Relaxed structures: Pm-3m Ca3BiN(110) on P63mc CdS(11-20)

3 cells of Ca3BiN(110) on 2 of CdS(11-20), with [1-10] along [0001]; the film is strained by −1.8% and −2.0% in the plane and +0.9% along its normal. The learned potential PET-MAD placed the film on the substrate, for up to three pairs of terminations. DFT then relaxed up to 6 Å on each side of the interface, with the rest of the substrate held and the rest of the film rigid, and the same atoms of each slab alone.

The interface (21 Bi, 63 Ca, 36 Cd, 21 N and 36 S atoms), relaxed in r2SCAN+rVV10:
177
Lattice="6.7608 0 0 0 14.3734 0 0 0 56" pbc="T T F"
S 0.743 2.268 7.073
S 4.123 4.918 7.077
S 0.743 9.455 7.073
S 4.123 12.104 7.077
Cd 3.047 2.802 7.692
Cd 6.428 4.382 7.691
Cd 3.047 9.989 7.692
Cd 6.428 11.569 7.691
Cd 6.753 1.165 9.195
Cd 3.371 6.02 9.198
Cd 6.753 8.352 9.195
Cd 3.371 13.207 9.198
S 4.187 1.238 9.295
S 0.806 5.948 9.294
S 4.187 8.425 9.295
S 0.806 13.135 9.294
S 0.809 2.373 11.316
S 4.19 4.813 11.318
S 0.809 9.56 11.316
S 4.19 11.999 11.318
Cd 3.357 2.417 11.388
Cd 6.738 4.767 11.388
Cd 3.357 9.604 11.388
Cd 6.738 11.954 11.388
Cd 0.003 1.198 13.413
S 4.223 1.198 13.413
S 0.842 5.989 13.413
Cd 3.383 5.989 13.413
Cd 0.003 8.384 13.413
S 4.223 8.384 13.413
S 0.842 13.176 13.413
Cd 3.383 13.176 13.413
S 0.842 2.396 15.488
Cd 3.383 2.396 15.488
Cd 0.003 4.791 15.488
S 4.223 4.791 15.488
S 0.842 9.582 15.488
Cd 3.383 9.582 15.488
Cd 0.003 11.978 15.488
S 4.223 11.978 15.488
Cd 0.003 1.198 17.563
S 4.223 1.198 17.563
S 0.842 5.989 17.563
Cd 3.383 5.989 17.563
Cd 0.003 8.384 17.563
S 4.223 8.384 17.563
S 0.842 13.176 17.563
Cd 3.383 13.176 17.563
S 0.889 2.644 19.416
Cd 0.002 11.813 19.55
Cd 3.416 2.553 19.593
S 4.226 11.835 19.577
S 4.205 4.972 19.721
S 0.856 9.446 19.677
Cd 3.407 9.408 19.722
Cd 6.748 4.997 19.759
Cd 6.651 1.162 21.139
S 0.919 13.253 21.39
Cd 3.449 13.441 21.358
S 4.214 1.38 21.646
Cd 3.282 5.847 21.933
Cd 6.692 8.508 21.856
S 0.738 6.06 21.976
S 4.117 8.404 22.038
Cd 3.026 10.447 23.12
S 0.752 1.995 23.338
S 0.674 10.158 23.586
S 4.235 12.579 23.666
Cd 0.16 4.347 23.812
S 4.233 4.416 23.765
Cd 0.269 12.813 23.759
Ca 4.818 1.667 24.484
Ca 5.132 6.515 25.29
Ca 5.4 10.76 25.437
Cd 1.522 1.464 25.608
Ca 3.398 13.241 26.396
N 3.515 1.46 26.514
Ca 3.329 4.067 26.469
Bi 0.083 13.427 26.642
Bi 0.048 3.925 26.781
Ca 3.138 8.649 26.8
N 3.578 6.337 26.884
N 3.619 10.959 26.862
Bi 6.726 8.572 27.079
Ca 5.166 1.472 28.261
Ca 1.713 6.236 28.447
Ca 1.712 11.052 28.412
Ca 1.867 1.464 28.573
Ca 5.074 6.291 28.631
Ca 5.057 10.951 28.659
N 0.096 1.445 30.127
Ca 0.067 3.85 30.24
Bi 3.46 3.821 30.215
Bi 3.464 13.454 30.186
N 0.083 6.216 30.297
Ca 0.096 8.631 30.291
Bi 3.412 8.642 30.317
N 0.086 11.075 30.259
Ca 0.067 13.438 30.253
Ca 1.767 1.453 31.97
Ca 5.148 1.453 31.97
Ca 1.767 6.245 31.97
Ca 5.148 6.245 31.97
Ca 1.767 11.036 31.97
Ca 5.148 11.036 31.97
N 3.458 1.453 33.71
Bi 0.077 3.849 33.71
Ca 3.458 3.849 33.71
N 3.458 6.245 33.71
Bi 0.077 8.64 33.71
Ca 3.458 8.64 33.71
N 3.458 11.036 33.71
Bi 0.077 13.431 33.71
Ca 3.458 13.431 33.71
Ca 1.767 1.453 35.449
Ca 5.148 1.453 35.449
Ca 1.767 6.245 35.449
Ca 5.148 6.245 35.449
Ca 1.767 11.036 35.449
Ca 5.148 11.036 35.449
N 0.077 1.453 37.189
Ca 0.077 3.849 37.189
Bi 3.458 3.849 37.189
N 0.077 6.245 37.189
Ca 0.077 8.64 37.189
Bi 3.458 8.64 37.189
N 0.077 11.036 37.189
Ca 0.077 13.431 37.189
Bi 3.458 13.431 37.189
Ca 1.767 1.453 38.928
Ca 5.148 1.453 38.928
Ca 1.767 6.245 38.928
Ca 5.148 6.245 38.928
Ca 1.767 11.036 38.928
Ca 5.148 11.036 38.928
N 3.458 1.453 40.668
Bi 0.077 3.849 40.668
Ca 3.458 3.849 40.668
N 3.458 6.245 40.668
Bi 0.077 8.64 40.668
Ca 3.458 8.64 40.668
N 3.458 11.036 40.668
Bi 0.077 13.431 40.668
Ca 3.458 13.431 40.668
Ca 1.767 1.453 42.407
Ca 5.148 1.453 42.407
Ca 1.767 6.245 42.407
Ca 5.148 6.245 42.407
Ca 1.767 11.036 42.407
Ca 5.148 11.036 42.407
N 0.082 1.454 44.108
Ca 0.088 3.85 44.13
Bi 3.414 3.85 44.114
N 0.082 6.245 44.108
Ca 0.088 8.641 44.13
Bi 3.414 8.641 44.114
N 0.082 11.036 44.108
Ca 0.088 13.432 44.13
Bi 3.414 13.432 44.114
Ca 5.069 1.453 45.74
Ca 5.069 6.244 45.74
Ca 5.069 11.036 45.74
Ca 1.685 1.454 46.006
Ca 1.685 6.245 46.006
Ca 1.685 11.037 46.006
N 3.605 1.453 47.584
Bi 0 3.852 47.555
Ca 3.279 3.851 47.646
N 3.605 6.245 47.584
Bi 0 8.643 47.555
Ca 3.279 8.642 47.646
N 3.605 11.036 47.584
Bi 0 13.434 47.555
Ca 3.279 13.433 47.646
Ca 5.328 1.457 48.95
Ca 5.328 6.248 48.95
Ca 5.328 11.039 48.95

The strained slab of Pm-3m Ca3BiN(110) alone (21 Bi, 63 Ca and 21 N atoms), relaxed in r2SCAN+rVV10:
105
Lattice="6.7608 0 0 0 14.3734 0 0 0 38.4" pbc="T T F"
Ca 5.332 1.452 7.439
Ca 5.332 6.243 7.439
Ca 5.331 11.034 7.439
Ca 3.27 3.848 8.743
Ca 3.27 8.638 8.743
Ca 3.27 13.43 8.742
N 3.601 1.452 8.797
Bi 6.74 3.847 8.823
N 3.601 6.243 8.797
Bi 6.739 8.639 8.823
N 3.601 11.034 8.797
Bi 6.739 13.43 8.823
Ca 1.66 1.452 10.379
Ca 1.66 6.243 10.38
Ca 1.66 11.034 10.379
Ca 5.047 1.451 10.641
Ca 5.046 6.242 10.641
Ca 5.046 11.034 10.641
Bi 3.391 3.847 12.245
Bi 3.391 8.638 12.245
Bi 3.391 13.429 12.245
N 0.058 1.451 12.254
Ca 0.064 3.847 12.258
N 0.059 6.242 12.254
Ca 0.064 8.638 12.257
N 0.058 11.033 12.254
Ca 0.064 13.429 12.258
Ca 1.745 1.451 13.981
Ca 5.125 1.451 13.981
Ca 1.745 6.242 13.981
Ca 5.125 6.242 13.981
Ca 1.745 11.033 13.981
Ca 5.125 11.033 13.981
N 3.435 1.451 15.72
Bi 0.055 3.846 15.72
Ca 3.435 3.846 15.72
N 3.435 6.242 15.72
Bi 0.055 8.638 15.72
Ca 3.435 8.638 15.72
N 3.435 11.033 15.72
Bi 0.055 13.429 15.72
Ca 3.435 13.429 15.72
Ca 1.745 1.451 17.46
Ca 5.125 1.451 17.46
Ca 1.745 6.242 17.46
Ca 5.125 6.242 17.46
Ca 1.745 11.033 17.46
Ca 5.125 11.033 17.46
N 0.055 1.451 19.199
Ca 0.055 3.846 19.199
Bi 3.435 3.846 19.199
N 0.055 6.242 19.199
Ca 0.055 8.638 19.199
Bi 3.435 8.638 19.199
N 0.055 11.033 19.199
Ca 0.055 13.429 19.199
Bi 3.435 13.429 19.199
Ca 1.745 1.451 20.939
Ca 5.125 1.451 20.939
Ca 1.745 6.242 20.939
Ca 5.125 6.242 20.939
Ca 1.745 11.033 20.939
Ca 5.125 11.033 20.939
N 3.435 1.451 22.678
Bi 0.055 3.846 22.678
Ca 3.435 3.846 22.678
N 3.435 6.242 22.678
Bi 0.055 8.638 22.678
Ca 3.435 8.638 22.678
N 3.435 11.033 22.678
Bi 0.055 13.429 22.678
Ca 3.435 13.429 22.678
Ca 1.745 1.451 24.418
Ca 5.125 1.451 24.418
Ca 1.745 6.242 24.418
Ca 5.125 6.242 24.418
Ca 1.745 11.033 24.418
Ca 5.125 11.033 24.418
N 0.059 1.451 26.119
Ca 0.066 3.848 26.14
Bi 3.391 3.848 26.124
N 0.059 6.243 26.119
Ca 0.066 8.639 26.14
Bi 3.391 8.639 26.124
N 0.059 11.034 26.119
Ca 0.066 13.43 26.14
Bi 3.391 13.43 26.124
Ca 5.047 1.451 27.75
Ca 5.047 6.242 27.75
Ca 5.047 11.033 27.75
Ca 1.663 1.452 28.016
Ca 1.663 6.243 28.016
Ca 1.663 11.034 28.016
N 3.583 1.451 29.594
Bi 6.738 3.849 29.566
N 3.583 6.242 29.594
Bi 6.738 8.64 29.566
N 3.583 11.033 29.594
Bi 6.738 13.431 29.566
Ca 3.257 3.849 29.657
Ca 3.257 8.64 29.657
Ca 3.257 13.431 29.657
Ca 5.305 1.454 30.961
Ca 5.305 6.245 30.961
Ca 5.305 11.037 30.961
